Relaxed surfaces of YCoSi2 (P21/m)

Miller indices refer to the conventional cell with roughly a = 4.2 Å, b = 4.0 Å, c = 8.0 Å, beta = 103.1°. A slab's termination, or an adsorbate's site, needn't be the most stable one. Unless it was free, the lattice is the bulk crystal's, which may come from another functional.

A (100) slab (6 Co, 12 Si and 6 Y atoms, net moment 2.6 μB), relaxed in r2SCAN:
24
Lattice="3.9529 0 0 0 7.9501 0 0 0 26.7908" pbc="T T F"
Y 0.988 5.201 7.897
Si 2.965 2.977 7.956
Co 0.988 2.525 8.857
Si 0.988 0.246 8.995
Si 2.965 6.786 9.42
Co 2.965 4.486 9.774
Si 0.988 3.751 10.655
Y 2.965 1.523 10.925
Y 0.988 6.421 11.773
Si 2.965 4.194 12.088
Co 0.988 3.394 12.898
Si 0.988 1.16 13.203
Si 2.965 7.752 13.588
Co 2.965 5.517 13.893
Si 0.988 4.717 14.703
Y 2.965 2.491 15.017
Y 0.988 7.389 15.866
Si 2.965 5.161 16.135
Co 0.988 4.426 17.017
Si 0.988 2.126 17.37
Si 2.965 0.715 17.796
Co 2.965 6.387 17.934
Si 0.988 5.935 18.835
Y 2.965 3.71 18.894

A (111) slab (8 Co, 16 Si and 8 Y atoms, net moment 5.7 μB), relaxed in r2SCAN:
32
Lattice="5.7804 0 0 1.3804 8.7706 0 0 0 24.238" pbc="T T F"
Si 5.841 6.353 7.926
Co 1.836 7.691 7.929
Si 1.941 2.948 8.092
Y 3.353 0.267 8.294
Si 3.548 6.346 8.394
Y 4.792 3.71 8.543
Si 0.47 1.121 8.596
Co 1.698 5.072 8.868
Co 5.089 6.433 10.2
Si 4.924 1.655 10.608
Si 3.28 5.124 10.6
Y 2.042 7.733 10.707
Y 2.072 2.397 11.029
Si 0.815 5.01 10.998
Si 4.944 8.478 11.152
Co 4.786 3.731 11.53
Co 2.375 5.039 12.708
Si 2.217 0.293 13.086
Si 6.346 3.761 13.239
Y 5.089 6.374 13.209
Y 5.119 1.038 13.531
Si 3.881 3.646 13.638
Si 2.237 7.116 13.63
Co 2.072 2.338 14.038
Co 5.462 3.698 15.37
Si 6.691 7.649 15.642
Y 2.369 5.061 15.695
Si 3.613 2.425 15.844
Y 3.808 8.504 15.944
Si 5.22 5.822 16.146
Co 5.325 1.08 16.309
Si 1.32 2.417 16.312

A (010) slab (6 Co, 12 Si and 6 Y atoms, net moment 1.7 μB), relaxed in r2SCAN:
24
Lattice="4.2175 0 0 -1.8129 7.7406 0 0 0 25.1822" pbc="T T F"
Si -0.455 3.749 7.516
Si 1.899 0.726 7.63
Y 2.151 6.198 7.693
Co 1.639 2.996 7.774
Co 0.211 4.868 9.41
Y -0.099 1.634 9.621
Si 0.144 7.111 9.594
Si 2.284 3.937 9.671
Si -0.1 3.873 11.483
Si 2.08 0.717 11.63
Y 2.294 6.13 11.583
Co 1.968 2.958 11.72
Co 0.437 4.783 13.462
Y 0.11 1.61 13.599
Si 0.325 7.024 13.552
Si 2.505 3.867 13.699
Si 0.121 3.804 15.511
Si 2.26 0.63 15.588
Y 2.504 6.106 15.561
Co 2.194 2.873 15.772
Co 0.765 4.745 17.408
Y 0.254 1.542 17.489
Si 0.505 7.014 17.552
Si 2.859 3.992 17.666

A (013) slab (10 Co, 20 Si and 10 Y atoms, net moment 3.8 μB), relaxed in r2SCAN:
40
Lattice="4.2175 0 0 -1.8129 14.1614 0 0 0 24.9367" pbc="T T F"
Si 0.124 0.513 7.701
Y 0.181 9.93 7.936
Si 2.2 5.423 8.163
Si 2.202 7.84 8.211
Co 1.711 12.599 8.182
Co 2.252 0.808 8.416
Y 0.065 3.292 8.432
Si -0.357 12.826 8.468
Si 2.501 11.232 9.746
Y 0.107 6.671 9.978
Co 1.911 9.078 10.135
Si 2.143 2.114 10.219
Si 2.159 4.551 10.401
Co 0.417 11.717 10.468
Y 2.358 14.111 10.628
Si -0.158 9.555 10.819
Si 2.568 7.924 11.968
Y 0.086 3.33 12.206
Co 1.908 5.773 12.285
Si 0.281 12.932 12.385
Si 2.124 1.229 12.552
Co 0.497 8.388 12.652
Y 2.318 10.831 12.73
Si -0.163 6.238 12.969
Si 2.563 4.606 14.118
Y 0.047 0.051 14.308
Co 1.987 2.444 14.468
Si 0.246 9.611 14.535
Si 0.261 12.047 14.718
Co 0.494 5.083 14.802
Y 2.297 7.49 14.958
Si -0.096 2.93 15.191
Si 2.762 1.335 16.469
Y 2.34 10.87 16.505
Co 0.152 13.354 16.521
Si 0.202 6.322 16.726
Co 0.694 1.563 16.754
Si 0.205 8.738 16.773
Y 2.224 4.231 17.001
Si 2.281 13.649 17.236
